Relaxed structures from a DFT study of a vacancy of S in free-standing monolayer WSSe (Janus 2H)

They can include metastable forms and reference structures, such as a clean host or a free molecule. Learned potentials proposed many of the starting structures, and made any amorphous part.

A slab (S35Se36W36, charge +2), relaxed in r2SCAN+rVV10:
107
Lattice="19.4011 0 0 -9.7005 16.8018 0 0 0 19" pbc="T T F"
Se 0.001 1.865 7.807
Se 3.226 1.884 7.901
Se 16.177 1.883 7.898
Se 1.629 4.649 7.901
Se -1.627 4.65 7.899
Se 0 7.463 7.935
Se -1.618 10.265 7.949
Se 1.62 10.264 7.95
Se -3.235 13.065 7.949
Se 0 13.066 7.946
Se 3.237 13.066 7.949
Se -8.102 15.865 7.9
Se -4.852 15.868 7.935
Se -1.617 15.87 7.95
Se 1.619 15.869 7.948
Se 4.853 15.868 7.934
Se 8.104 15.866 7.899
Se 6.466 1.871 7.953
Se 9.701 1.87 7.961
Se 12.938 1.872 7.952
Se 4.853 4.667 7.954
Se 8.085 4.669 7.969
Se 11.318 4.668 7.968
Se 14.548 4.668 7.952
Se -3.236 7.46 7.953
Se 3.238 7.462 7.953
Se 6.471 7.465 7.97
Se 9.701 7.466 7.976
Se 12.933 7.466 7.968
Se -4.854 10.264 7.961
Se 4.854 10.264 7.962
Se 8.087 10.266 7.968
Se 11.317 10.265 7.969
Se -6.472 13.067 7.953
Se 6.475 13.066 7.953
Se 9.701 13.063 7.953
W 3.202 0.018 9.605
W 6.455 -0.001 9.644
W 12.946 0.001 9.643
W 16.2 0.017 9.604
W 0.002 0.076 9.555
W -1.549 2.762 9.553
W 1.55 2.76 9.557
W 4.832 2.795 9.643
W 14.575 2.796 9.642
W -3.22 5.581 9.642
W 0.001 5.561 9.604
W 3.221 5.585 9.644
W -1.612 8.391 9.644
W 1.612 8.388 9.644
W 0.002 11.198 9.645
W -8.092 14.02 9.643
W -4.855 14.009 9.644
W -1.618 14.002 9.645
W 1.618 14 9.645
W 4.859 14.009 9.643
W 8.093 14.023 9.643
W 8.079 2.799 9.661
W 11.322 2.797 9.66
W 6.458 5.593 9.666
W 9.704 5.596 9.672
W 12.942 5.597 9.664
W -4.844 8.395 9.661
W 4.849 8.395 9.662
W 8.082 8.403 9.672
W 11.319 8.4 9.671
W -6.468 11.207 9.661
W -3.233 11.199 9.652
W 3.234 11.202 9.652
W 6.468 11.204 9.661
W 9.703 11.209 9.665
W 0.003 16.799 9.652
S 3.136 1.867 11.118
S 16.267 1.866 11.117
S -1.567 4.579 11.117
S 1.569 4.58 11.117
S -8.133 15.953 11.118
S 8.135 15.953 11.117
S 6.444 1.859 11.17
S 9.701 1.859 11.18
S 12.96 1.861 11.168
S 4.829 4.653 11.171
S 8.078 4.66 11.189
S 11.326 4.659 11.188
S 14.573 4.653 11.17
S -3.215 7.446 11.169
S 0 7.427 11.153
S 3.217 7.449 11.17
S 6.46 7.463 11.189
S 9.701 7.466 11.193
S 12.944 7.464 11.188
S -4.845 10.269 11.181
S -1.612 10.26 11.17
S 1.614 10.259 11.169
S 4.846 10.27 11.181
S 8.083 10.277 11.189
S 11.321 10.275 11.188
S -6.474 13.092 11.169
S -3.236 13.073 11.17
S 0 13.067 11.17
S 3.238 13.075 11.169
S 6.476 13.091 11.169
S 9.701 13.091 11.171
S -4.883 15.886 11.154
S -1.624 15.867 11.169
S 1.627 15.867 11.169
S 4.884 15.887 11.152

A slab (S35Se36W36, charge +2, net moment 2 μB), relaxed in r2SCAN+rVV10:
107
Lattice="19.4011 0 0 -9.7005 16.8018 0 0 0 19" pbc="T T F"
Se 0 1.867 7.802
Se 3.227 1.883 7.902
Se 12.937 1.872 7.95
Se 16.174 1.882 7.897
Se 1.628 4.65 7.9
Se -1.627 4.652 7.896
Se 14.546 4.67 7.949
Se -3.238 7.462 7.95
Se -0.001 7.466 7.935
Se -1.617 10.266 7.949
Se 1.618 10.264 7.95
Se -0.001 13.069 7.949
Se -8.105 15.866 7.905
Se -4.852 15.87 7.933
Se 1.616 15.869 7.95
Se 4.851 15.871 7.934
Se 8.106 15.867 7.904
Se 6.464 1.87 7.951
Se 9.7 1.872 7.96
Se 4.853 4.669 7.952
Se 8.086 4.669 7.968
Se 11.316 4.668 7.966
Se 3.239 7.463 7.951
Se 6.469 7.465 7.967
Se 9.7 7.469 7.975
Se 12.933 7.467 7.966
Se -4.855 10.267 7.962
Se 4.854 10.267 7.963
Se 8.088 10.266 7.968
Se 11.314 10.265 7.969
Se -6.471 13.067 7.952
Se -3.237 13.065 7.951
Se 3.238 13.066 7.95
Se 6.472 13.066 7.952
Se 9.7 13.068 7.954
Se -1.615 15.87 7.951
W -1.551 2.762 9.548
W 3.202 0.016 9.604
W 6.456 0 9.644
W 12.942 0.003 9.643
W 16.201 0.015 9.603
W 0.001 0.087 9.559
W 1.546 2.759 9.553
W 4.834 2.798 9.642
W 14.572 2.8 9.639
W -3.221 5.581 9.638
W 0.001 5.562 9.602
W 3.22 5.585 9.64
W -1.617 8.39 9.643
W 1.614 8.388 9.643
W 0.002 11.2 9.647
W -8.087 14.016 9.644
W -4.857 14.014 9.644
W -1.622 14.002 9.648
W 1.621 14 9.647
W 4.859 14.014 9.644
W 8.087 14.018 9.643
W 9.703 0.002 9.653
W 8.076 2.799 9.66
W 11.324 2.796 9.659
W 6.46 5.594 9.664
W 9.703 5.599 9.67
W 12.939 5.597 9.662
W -4.844 8.398 9.66
W 4.848 8.396 9.661
W 8.078 8.402 9.671
W 11.322 8.399 9.671
W -3.231 11.198 9.653
W 3.229 11.201 9.653
W 6.473 11.204 9.661
W 9.702 11.215 9.666
W 12.928 11.206 9.661
S 3.139 1.869 11.12
S 16.263 1.867 11.118
S -1.567 4.579 11.119
S 1.567 4.578 11.121
S -8.134 15.95 11.123
S 8.136 15.953 11.123
S 6.442 1.86 11.176
S 9.7 1.865 11.186
S 12.962 1.863 11.174
S 4.828 4.657 11.177
S 8.08 4.661 11.193
S 11.323 4.658 11.193
S 14.571 4.657 11.174
S -3.219 7.444 11.174
S -0.002 7.429 11.155
S 3.22 7.447 11.176
S 6.458 7.461 11.194
S 9.7 7.47 11.198
S 12.946 7.463 11.193
S -4.847 10.272 11.186
S -1.61 10.258 11.176
S 1.612 10.256 11.176
S 4.845 10.272 11.185
S 8.086 10.275 11.195
S 11.317 10.273 11.194
S -6.471 13.091 11.177
S -3.241 13.072 11.176
S -0.001 13.07 11.176
S 3.243 13.075 11.176
S 6.473 13.089 11.177
S 9.699 13.095 11.179
S -4.884 15.89 11.159
S -1.622 15.87 11.175
S 1.624 15.867 11.175
S 4.882 15.891 11.157

A slab (S35Se36W36, charge +1, net moment 1 μB), relaxed in r2SCAN+rVV10:
107
Lattice="19.4011 0 0 -9.7005 16.8018 0 0 0 19" pbc="T T F"
Se 0 1.865 7.804
Se 3.226 1.883 7.898
Se 16.175 1.883 7.898
Se -1.628 4.651 7.898
Se 1.628 4.651 7.898
Se 0 7.466 7.934
Se -1.619 10.265 7.95
Se 0 13.067 7.949
Se -8.103 15.866 7.899
Se -4.851 15.868 7.934
Se 4.851 15.868 7.934
Se 8.103 15.866 7.899
Se 6.465 1.871 7.951
Se 9.701 1.87 7.961
Se 12.936 1.871 7.951
Se 4.854 4.669 7.95
Se 8.085 4.669 7.968
Se 11.316 4.669 7.968
Se 14.547 4.668 7.951
Se -3.237 7.462 7.951
Se 3.238 7.462 7.951
Se 6.47 7.466 7.968
Se 9.701 7.467 7.974
Se 12.932 7.466 7.968
Se -4.854 10.265 7.961
Se 1.619 10.265 7.95
Se 4.854 10.265 7.961
Se 8.086 10.265 7.968
Se 11.316 10.265 7.968
Se -6.473 13.066 7.951
Se -3.236 13.066 7.95
Se 3.236 13.066 7.95
Se 6.473 13.066 7.952
Se 9.701 13.063 7.951
Se -1.617 15.87 7.95
Se 1.617 15.87 7.95
W 3.202 0.018 9.601
W 6.456 0.001 9.642
W 12.945 0.002 9.643
W 16.2 0.018 9.601
W 0 0.078 9.551
W -1.549 2.76 9.55
W 1.549 2.76 9.55
W 4.83 2.798 9.638
W 14.572 2.797 9.638
W -3.221 5.582 9.638
W 0 5.562 9.601
W 3.221 5.583 9.638
W -1.613 8.389 9.642
W 1.613 8.389 9.642
W 0 11.198 9.646
W -8.092 14.02 9.639
W -4.858 14.009 9.642
W -1.619 14.002 9.646
W 1.619 14.002 9.646
W 4.858 14.009 9.643
W 8.093 14.02 9.639
W 9.701 -0.001 9.652
W 8.078 2.798 9.659
W 11.323 2.798 9.659
W 6.46 5.596 9.662
W 9.701 5.598 9.67
W 12.941 5.596 9.662
W -4.846 8.396 9.659
W 4.846 8.396 9.659
W 8.082 8.401 9.67
W 11.319 8.401 9.67
W -6.469 11.206 9.66
W -3.233 11.2 9.652
W 3.234 11.2 9.652
W 6.469 11.206 9.66
W 9.701 11.209 9.663
S 3.136 1.868 11.117
S 16.265 1.867 11.118
S -1.569 4.581 11.117
S 1.569 4.581 11.117
S -8.133 15.952 11.118
S 8.134 15.952 11.118
S 6.442 1.862 11.171
S 9.701 1.862 11.183
S 12.96 1.862 11.172
S 4.829 4.654 11.173
S 8.077 4.661 11.191
S 11.324 4.66 11.191
S 14.572 4.654 11.173
S -3.217 7.446 11.171
S 0 7.427 11.153
S 3.217 7.446 11.172
S 6.459 7.463 11.191
S 9.701 7.467 11.196
S 12.943 7.463 11.191
S -4.846 10.269 11.183
S -1.613 10.258 11.173
S 1.614 10.258 11.173
S 4.847 10.269 11.184
S 8.082 10.276 11.191
S 11.319 10.276 11.191
S -6.476 13.091 11.172
S -3.239 13.074 11.173
S 0 13.067 11.174
S 3.239 13.074 11.173
S 6.477 13.091 11.172
S 9.701 13.091 11.173
S -4.884 15.888 11.153
S -1.626 15.869 11.173
S 1.626 15.869 11.173
S 4.885 15.887 11.154

A slab (S35Se36W36), relaxed in r2SCAN+rVV10:
107
Lattice="19.4011 0 0 -9.7005 16.8018 0 0 0 19" pbc="T T F"
Se 0 1.867 7.791
Se 3.226 1.883 7.902
Se 16.177 1.884 7.901
Se 1.626 4.649 7.902
Se -1.629 4.652 7.901
Se 0 7.468 7.939
Se -8.102 15.866 7.902
Se -4.848 15.866 7.939
Se 4.849 15.867 7.938
Se 8.103 15.866 7.901
Se 6.465 1.871 7.957
Se 9.701 1.871 7.97
Se 12.936 1.872 7.957
Se 4.855 4.669 7.954
Se 8.085 4.669 7.976
Se 11.316 4.669 7.976
Se 14.546 4.67 7.954
Se -3.238 7.463 7.957
Se 3.237 7.462 7.957
Se 6.469 7.467 7.976
Se 9.7 7.467 7.982
Se 12.931 7.467 7.976
Se -4.854 10.265 7.97
Se -1.619 10.266 7.96
Se 1.62 10.266 7.96
Se 4.854 10.265 7.97
Se 8.085 10.265 7.976
Se 11.316 10.265 7.976
Se -6.473 13.066 7.957
Se -3.235 13.065 7.96
Se 0 13.067 7.961
Se 3.236 13.066 7.96
Se 6.473 13.066 7.957
Se 9.701 13.061 7.954
Se -1.616 15.87 7.96
Se 1.617 15.87 7.96
W 0 0.087 9.546
W -1.54 2.757 9.546
W 1.541 2.754 9.547
W 3.203 0.017 9.603
W 6.455 0.003 9.649
W 12.946 0.004 9.649
W 16.2 0.017 9.601
W 4.827 2.8 9.64
W 14.575 2.8 9.639
W -3.223 5.58 9.64
W 0 5.563 9.602
W 3.222 5.578 9.639
W -1.614 8.388 9.649
W 1.614 8.388 9.649
W -8.096 14.021 9.639
W -4.86 14.009 9.649
W 4.86 14.009 9.649
W 8.096 14.021 9.639
W 9.701 0.001 9.661
W 8.076 2.798 9.667
W 11.325 2.798 9.667
W 6.46 5.596 9.668
W 9.7 5.599 9.678
W 12.94 5.596 9.668
W -4.845 8.395 9.667
W 4.845 8.394 9.667
W 8.083 8.401 9.678
W 11.318 8.401 9.678
W -6.469 11.208 9.667
W -3.235 11.2 9.661
W 0 11.197 9.657
W 3.235 11.2 9.661
W 6.469 11.208 9.667
W 9.7 11.208 9.668
W -1.619 14.002 9.657
W 1.62 14.003 9.656
S 3.133 1.868 11.123
S 16.27 1.867 11.122
S -1.567 4.578 11.122
S 1.567 4.577 11.122
S -8.136 15.955 11.122
S 8.136 15.955 11.122
S 6.437 1.865 11.182
S 9.701 1.864 11.194
S 12.965 1.865 11.181
S 4.827 4.653 11.182
S 8.075 4.661 11.201
S 11.325 4.661 11.201
S 14.573 4.654 11.182
S -3.218 7.442 11.182
S 0 7.423 11.159
S 3.217 7.441 11.181
S 6.458 7.462 11.201
S 9.7 7.467 11.209
S 12.942 7.463 11.201
S -4.848 10.268 11.194
S -1.614 10.255 11.183
S 1.615 10.255 11.183
S 4.848 10.268 11.194
S 8.083 10.277 11.201
S 11.318 10.277 11.201
S -6.481 13.094 11.182
S -3.242 13.075 11.183
S 0.001 13.067 11.185
S 3.243 13.075 11.183
S 6.481 13.094 11.182
S 9.701 13.094 11.183
S -4.887 15.889 11.16
S -1.627 15.872 11.183
S 1.628 15.872 11.183
S 4.889 15.89 11.159

A slab (S35Se36W36), relaxed in HSE06:
107
Lattice="19.3317 0 0 -9.6658 16.7417 0 0 0 19" pbc="T T F"
Se 0 1.86 7.8
Se 3.213 1.878 7.904
Se 16.119 1.878 7.905
Se -1.623 4.633 7.905
Se 1.623 4.633 7.905
Se 0 7.441 7.941
Se -8.075 15.809 7.904
Se -4.831 15.81 7.94
Se 4.832 15.81 7.941
Se 8.075 15.809 7.905
Se 6.442 1.866 7.958
Se 9.666 1.864 7.971
Se 12.89 1.865 7.959
Se 4.838 4.653 7.956
Se 8.057 4.652 7.975
Se 11.276 4.652 7.976
Se 14.494 4.653 7.957
Se -3.226 7.435 7.959
Se 3.226 7.435 7.958
Se 6.447 7.44 7.976
Se 9.666 7.44 7.981
Se 12.886 7.44 7.976
Se -4.837 10.228 7.971
Se -1.613 10.229 7.962
Se 1.614 10.229 7.962
Se 4.837 10.228 7.971
Se 8.056 10.228 7.976
Se 11.276 10.228 7.976
Se -6.45 13.02 7.958
Se -3.224 13.019 7.961
Se 0 13.021 7.962
Se 3.224 13.019 7.961
Se 6.45 13.02 7.958
Se 9.666 13.015 7.956
Se -1.61 15.814 7.961
Se 1.611 15.814 7.962
W 0 0.084 9.546
W -1.537 2.747 9.547
W 1.538 2.747 9.546
W 3.191 0.018 9.6
W 6.432 0.004 9.645
W 12.9 0.004 9.646
W 16.142 0.017 9.601
W 4.81 2.791 9.637
W 14.522 2.791 9.638
W 0 5.543 9.601
W -3.211 5.56 9.638
W 3.212 5.559 9.637
W -1.609 8.358 9.646
W 1.609 8.358 9.646
W -8.067 13.971 9.637
W -4.843 13.959 9.646
W 4.843 13.959 9.646
W 8.068 13.97 9.637
W 9.666 0.001 9.657
W 8.048 2.788 9.662
W 11.285 2.788 9.663
W 6.438 5.576 9.664
W 9.666 5.579 9.673
W 12.894 5.577 9.665
W -4.828 8.365 9.663
W 4.828 8.365 9.663
W 8.054 8.371 9.673
W 11.278 8.371 9.673
W -6.446 11.168 9.663
W -3.223 11.16 9.657
W 0 11.157 9.654
W 3.223 11.16 9.658
W 6.447 11.168 9.663
W 9.666 11.168 9.664
W -1.614 13.953 9.654
W 1.614 13.953 9.654
S 3.123 1.861 11.118
S 16.209 1.86 11.119
S -1.562 4.564 11.119
S 1.563 4.563 11.119
S -8.105 15.897 11.118
S 8.106 15.897 11.119
S 6.415 1.859 11.175
S 9.666 1.858 11.186
S 12.917 1.859 11.176
S 4.812 4.637 11.176
S 8.048 4.645 11.193
S 11.284 4.645 11.193
S 14.52 4.638 11.177
S -3.206 7.416 11.175
S 0 7.397 11.153
S 3.207 7.415 11.175
S 6.436 7.436 11.193
S 9.666 7.44 11.2
S 12.896 7.436 11.193
S -4.831 10.232 11.187
S -1.609 10.219 11.177
S 1.609 10.219 11.177
S 4.832 10.231 11.186
S 8.054 10.239 11.193
S 11.278 10.24 11.193
S -6.457 13.047 11.175
S -3.231 13.028 11.176
S 0 13.021 11.178
S 3.231 13.028 11.176
S 6.458 13.047 11.175
S 9.666 13.046 11.176
S -4.87 15.833 11.153
S -1.622 15.815 11.176
S 1.622 15.815 11.177
S 4.871 15.832 11.153

A slab (S35Se36W36, charge -1, net moment 1 μB), relaxed in r2SCAN+rVV10:
107
Lattice="19.4011 0 0 -9.7005 16.8018 0 0 0 19" pbc="T T F"
Se -0.019 1.861 7.791
Se 3.215 1.88 7.912
Se 16.159 1.874 7.889
Se 1.618 4.637 7.919
Se -1.634 4.689 7.87
Se 14.539 4.672 7.945
Se -3.24 7.475 7.949
Se 0.004 7.474 7.939
Se -8.079 15.847 7.877
Se -4.837 15.863 7.934
Se 4.858 15.871 7.948
Se 8.098 15.867 7.902
Se 6.458 1.871 7.964
Se 9.696 1.87 7.976
Se 12.93 1.87 7.956
Se 4.844 4.664 7.969
Se 8.076 4.666 7.984
Se 11.309 4.668 7.977
Se 3.232 7.455 7.967
Se 6.462 7.463 7.987
Se 9.694 7.465 7.986
Se 12.927 7.469 7.972
Se -4.852 10.267 7.966
Se -1.614 10.271 7.959
Se 1.623 10.268 7.968
Se 4.852 10.263 7.981
Se 8.08 10.263 7.982
Se 11.314 10.264 7.974
Se -6.466 13.06 7.951
Se -3.228 13.065 7.958
Se 0.006 13.069 7.966
Se 3.239 13.068 7.97
Se 6.472 13.067 7.962
Se 9.698 13.06 7.952
Se -1.611 15.87 7.964
Se 1.621 15.87 7.967
W 0.07 0.062 9.53
W -1.561 2.823 9.514
W 16.204 0.025 9.607
W 1.514 2.717 9.568
W 4.819 2.792 9.648
W 14.57 2.804 9.628
W -3.223 5.592 9.625
W -0.016 5.574 9.6
W -1.615 8.395 9.645
W -8.085 14.018 9.631
W -4.852 14.005 9.645
W 8.099 14.021 9.636
W -6.488 16.798 9.598
W 6.459 -0.001 9.652
W 9.703 -0.001 9.667
W 12.948 0.005 9.654
W 8.071 2.794 9.673
W 11.323 2.798 9.668
W 3.212 5.575 9.65
W 6.453 5.592 9.678
W 9.696 5.597 9.681
W 12.937 5.6 9.662
W -4.847 8.399 9.661
W 1.612 8.391 9.656
W 4.839 8.392 9.677
W 8.078 8.399 9.683
W 11.316 8.401 9.676
W -6.467 11.206 9.663
W -3.231 11.201 9.659
W 0.002 11.2 9.661
W 3.235 11.202 9.67
W 6.468 11.209 9.673
W 9.702 11.207 9.667
W -1.615 14.002 9.659
W 1.623 14.004 9.665
W 4.862 14.011 9.657
S 3.123 1.843 11.134
S 16.276 1.894 11.108
S -1.58 4.603 11.129
S 1.545 4.565 11.126
S -8.108 15.938 11.137
S 8.167 15.962 11.108
S 6.433 1.858 11.188
S 9.701 1.864 11.198
S 12.967 1.869 11.181
S 4.817 4.646 11.191
S 8.073 4.658 11.207
S 11.326 4.662 11.2
S 14.574 4.658 11.169
S -3.22 7.447 11.174
S -0.006 7.429 11.16
S 3.209 7.439 11.192
S 6.455 7.461 11.209
S 9.7 7.467 11.209
S 12.943 7.464 11.196
S -4.847 10.269 11.19
S -1.615 10.257 11.184
S 1.613 10.258 11.191
S 4.848 10.269 11.202
S 8.085 10.278 11.204
S 11.32 10.277 11.199
S -6.475 13.091 11.177
S -3.239 13.073 11.183
S 0.001 13.068 11.191
S 3.245 13.078 11.193
S 6.486 13.099 11.187
S 9.706 13.096 11.176
S -4.879 15.88 11.159
S -1.624 15.869 11.188
S 1.631 15.873 11.191
S 4.895 15.896 11.163

A slab (S35Se36W36, charge -1, net moment 1 μB), relaxed in HSE06:
107
Lattice="19.3317 0 0 -9.6658 16.7417 0 0 0 19" pbc="T T F"
Se -0.018 1.853 7.798
Se 3.202 1.875 7.916
Se 16.102 1.867 7.892
Se 1.614 4.622 7.919
Se -1.628 4.675 7.872
Se 14.487 4.656 7.948
Se 0.004 7.45 7.94
Se -8.046 15.787 7.876
Se -4.82 15.807 7.937
Se 4.841 15.815 7.95
Se 8.066 15.807 7.901
Se 6.435 1.865 7.966
Se 9.662 1.864 7.979
Se 12.885 1.864 7.959
Se 4.828 4.648 7.97
Se 8.048 4.65 7.986
Se 11.269 4.652 7.979
Se -3.228 7.449 7.952
Se 3.222 7.43 7.968
Se 6.44 7.436 7.987
Se 9.66 7.438 7.987
Se 12.882 7.443 7.974
Se -4.834 10.231 7.968
Se -1.608 10.236 7.961
Se 1.618 10.233 7.969
Se 4.835 10.226 7.981
Se 8.052 10.226 7.982
Se 11.275 10.227 7.975
Se -6.441 13.013 7.953
Se -3.215 13.02 7.96
Se 0.007 13.024 7.968
Se 3.228 13.022 7.971
Se 6.448 13.019 7.962
Se 9.665 13.011 7.953
Se -1.605 15.815 7.967
Se 1.615 15.814 7.969
W 0.067 0.05 9.523
W -1.554 2.819 9.513
W 6.436 0 9.65
W 16.146 0.024 9.605
W 1.509 2.719 9.565
W 4.802 2.784 9.646
W 14.518 2.794 9.626
W -3.211 5.573 9.623
W -0.014 5.557 9.597
W 3.202 5.556 9.647
W -1.609 8.366 9.642
W -8.055 13.967 9.627
W -4.834 13.955 9.642
W 8.07 13.968 9.631
W -6.466 16.739 9.595
W 9.669 0 9.664
W 12.902 0.005 9.651
W 8.043 2.786 9.671
W 11.282 2.788 9.666
W 6.431 5.573 9.675
W 9.662 5.577 9.678
W 12.891 5.58 9.66
W -4.83 8.37 9.659
W 1.607 8.362 9.652
W 4.823 8.362 9.673
W 8.05 8.369 9.679
W 11.277 8.371 9.673
W -6.443 11.165 9.66
W -3.219 11.162 9.656
W 0.002 11.16 9.658
W 3.224 11.162 9.666
W 6.446 11.168 9.669
W 9.668 11.166 9.663
W -1.609 13.952 9.657
W 1.617 13.954 9.662
W 4.845 13.961 9.653
S 3.111 1.839 11.126
S 16.218 1.888 11.102
S -1.572 4.591 11.125
S 1.541 4.555 11.122
S -8.079 15.879 11.13
S 8.137 15.9 11.101
S 6.41 1.852 11.182
S 9.666 1.858 11.192
S 12.921 1.863 11.175
S 4.801 4.631 11.185
S 8.045 4.642 11.201
S 11.286 4.647 11.194
S 14.523 4.642 11.163
S -3.208 7.421 11.168
S -0.005 7.404 11.153
S 3.199 7.414 11.184
S 6.432 7.435 11.202
S 9.666 7.44 11.202
S 12.897 7.438 11.19
S -4.829 10.233 11.184
S -1.609 10.222 11.177
S 1.609 10.222 11.183
S 4.832 10.232 11.194
S 8.056 10.241 11.196
S 11.28 10.24 11.192
S -6.452 13.044 11.17
S -3.228 13.027 11.177
S 0.002 13.022 11.184
S 3.234 13.031 11.186
S 9.672 13.048 11.168
S 6.464 13.05 11.178
S -4.863 15.824 11.152
S -1.619 15.813 11.182
S 1.626 15.817 11.184
S 4.878 15.839 11.156

A slab (S35Se36W36, charge -2), relaxed in r2SCAN+rVV10:
107
Lattice="19.4011 0 0 -9.7005 16.8018 0 0 0 19" pbc="T T F"
Se 0.033 1.85 7.769
Se 3.23 1.888 7.912
Se 16.206 1.878 7.942
Se -1.608 4.631 7.941
Se 1.647 4.712 7.864
Se -0.005 7.488 7.941
Se 8.058 15.819 7.861
Se -8.106 15.865 7.913
Se 4.83 15.863 7.941
Se 6.468 1.873 7.974
Se 9.707 1.871 8.001
Se 12.953 1.868 7.985
Se 4.868 4.674 7.96
Se 8.097 4.666 8.002
Se 11.334 4.662 8.013
Se 14.573 4.654 7.998
Se -3.225 7.452 7.984
Se 3.244 7.482 7.96
Se 6.477 7.469 7.991
Se 9.713 7.461 8.01
Se 12.948 7.456 8.013
Se -4.851 10.261 8.001
Se -1.625 10.275 7.983
Se 1.612 10.278 7.972
Se 4.852 10.267 7.983
Se 8.088 10.259 7.99
Se 11.325 10.257 8.001
Se -6.472 13.066 7.973
Se -3.243 13.073 7.988
Se -0.011 13.075 7.984
Se 3.223 13.067 7.972
Se 6.46 13.052 7.96
Se 9.704 13.05 7.959
Se -4.869 15.879 7.965
Se -1.626 15.875 7.988
Se 1.606 15.872 7.983
W 19.275 0.047 9.51
W 1.519 2.881 9.512
W 3.184 0.031 9.619
W -1.433 2.701 9.605
W 4.831 2.81 9.643
W 0.042 5.596 9.603
W 3.224 5.601 9.635
W 8.079 14.01 9.634
W 11.3 14.015 9.641
W 6.493 16.765 9.602
W 6.447 0.008 9.673
W 9.695 -0.001 9.688
W 8.076 2.795 9.691
W 11.337 2.788 9.699
W 14.592 2.779 9.67
W -3.195 5.577 9.67
W 6.465 5.602 9.682
W 9.71 5.594 9.706
W 12.961 5.586 9.705
W -4.83 8.392 9.698
W -1.609 8.398 9.67
W 1.614 8.402 9.655
W 4.847 8.4 9.678
W 8.087 8.4 9.695
W 11.328 8.396 9.706
W -6.466 11.212 9.69
W -3.236 11.207 9.688
W -0.004 11.205 9.676
W 3.23 11.203 9.673
W 6.467 11.204 9.678
W 9.699 11.203 9.682
W -4.867 14.015 9.673
W -1.627 14.008 9.683
W 1.612 14.003 9.676
W 4.848 14.004 9.655
W 3.24 16.797 9.67
S 16.308 1.827 11.14
S 3.093 1.918 11.101
S -1.513 4.568 11.143
S -8.2 15.968 11.097
S 12.976 1.85 11.212
S 6.425 1.869 11.203
S 9.701 1.862 11.221
S 1.577 4.624 11.158
S 14.605 4.636 11.212
S 4.824 4.662 11.183
S 8.076 4.661 11.221
S 11.336 4.654 11.231
S -3.198 7.441 11.212
S 0.011 7.438 11.173
S 3.217 7.453 11.188
S 6.458 7.466 11.215
S 9.704 7.466 11.231
S 12.956 7.459 11.231
S -4.846 10.271 11.22
S -1.613 10.264 11.208
S 1.614 10.261 11.197
S 4.845 10.271 11.205
S 8.081 10.277 11.215
S 11.319 10.278 11.221
S -6.49 13.104 11.202
S -3.25 13.083 11.211
S -0.005 13.071 11.208
S 3.238 13.074 11.198
S 6.472 13.091 11.188
S 9.693 13.095 11.182
S -4.909 15.902 11.177
S -1.638 15.875 11.211
S 1.622 15.867 11.208
S 4.881 15.874 11.173
S 8.101 15.923 11.159

A slab (S35Se36W36, charge -2, net moment 2 μB), relaxed in r2SCAN+rVV10:
107
Lattice="19.4011 0 0 -9.7005 16.8018 0 0 0 19" pbc="T T F"
Se 0 1.866 7.799
Se 3.246 1.87 7.876
Se 16.156 1.869 7.877
Se -1.626 4.675 7.876
Se 1.626 4.675 7.877
Se 4.854 4.669 7.947
Se 14.547 4.668 7.947
Se 0 7.47 7.937
Se 9.701 13.064 7.948
Se -8.081 15.856 7.877
Se -4.847 15.866 7.937
Se 4.847 15.866 7.937
Se 8.081 15.856 7.877
Se 6.469 1.868 7.951
Se 9.701 1.868 7.969
Se 12.933 1.868 7.951
Se 8.085 4.667 7.972
Se 11.317 4.667 7.972
Se -3.236 7.467 7.951
Se 3.236 7.467 7.951
Se 6.468 7.468 7.972
Se 9.701 7.467 7.98
Se 12.933 7.467 7.972
Se -4.852 10.267 7.97
Se -1.618 10.27 7.958
Se 1.618 10.27 7.959
Se 4.852 10.266 7.97
Se 8.084 10.266 7.973
Se 11.317 10.266 7.973
Se -6.468 13.066 7.952
Se -3.231 13.065 7.959
Se 0 13.067 7.963
Se 3.232 13.065 7.959
Se 6.468 13.065 7.952
Se -1.613 15.867 7.958
Se 1.614 15.867 7.958
W -0.001 0.045 9.523
W -1.578 2.778 9.522
W 1.58 2.776 9.522
W 3.206 0.016 9.593
W 16.196 0.015 9.594
W 4.827 2.792 9.625
W 14.574 2.792 9.626
W -3.215 5.584 9.625
W -0.001 5.567 9.593
W 3.215 5.584 9.625
W -1.612 8.396 9.645
W 1.613 8.396 9.645
W -8.089 14.025 9.626
W -4.851 14.006 9.645
W 4.851 14.006 9.645
W 8.089 14.025 9.626
W -3.239 16.799 9.644
W 3.239 16.799 9.645
W 8.077 2.796 9.662
W 11.324 2.796 9.662
W 6.46 5.596 9.66
W 9.701 5.597 9.673
W 12.941 5.596 9.661
W -4.844 8.396 9.663
W 4.844 8.396 9.663
W 8.081 8.402 9.673
W 11.321 8.402 9.673
W -6.467 11.208 9.663
W -3.231 11.202 9.66
W 0 11.198 9.657
W 3.231 11.202 9.66
W 6.467 11.208 9.663
W 9.701 11.209 9.661
W -1.618 14.002 9.657
W 1.619 14.002 9.657
W 0 16.798 9.66
S 3.137 1.869 11.118
S 16.266 1.868 11.118
S -1.57 4.581 11.118
S 1.57 4.58 11.117
S 0 7.425 11.15
S -4.886 15.889 11.15
S -8.134 15.953 11.118
S 8.135 15.952 11.119
S 6.436 1.862 11.174
S 9.701 1.862 11.19
S 12.966 1.862 11.174
S 4.821 4.649 11.164
S 14.581 4.649 11.164
S 8.074 4.66 11.194
S 11.327 4.66 11.194
S -3.214 7.442 11.174
S 3.214 7.442 11.175
S 6.457 7.461 11.195
S 9.701 7.467 11.201
S 12.945 7.461 11.195
S -4.846 10.269 11.19
S -1.614 10.258 11.184
S 1.614 10.258 11.184
S 4.847 10.269 11.19
S 8.083 10.279 11.195
S 11.318 10.279 11.195
S -6.479 13.097 11.175
S -3.239 13.075 11.184
S 0 13.067 11.186
S 3.24 13.074 11.184
S 6.479 13.097 11.175
S 9.701 13.102 11.165
S -1.626 15.87 11.184
S 1.626 15.869 11.184
S 4.886 15.888 11.15
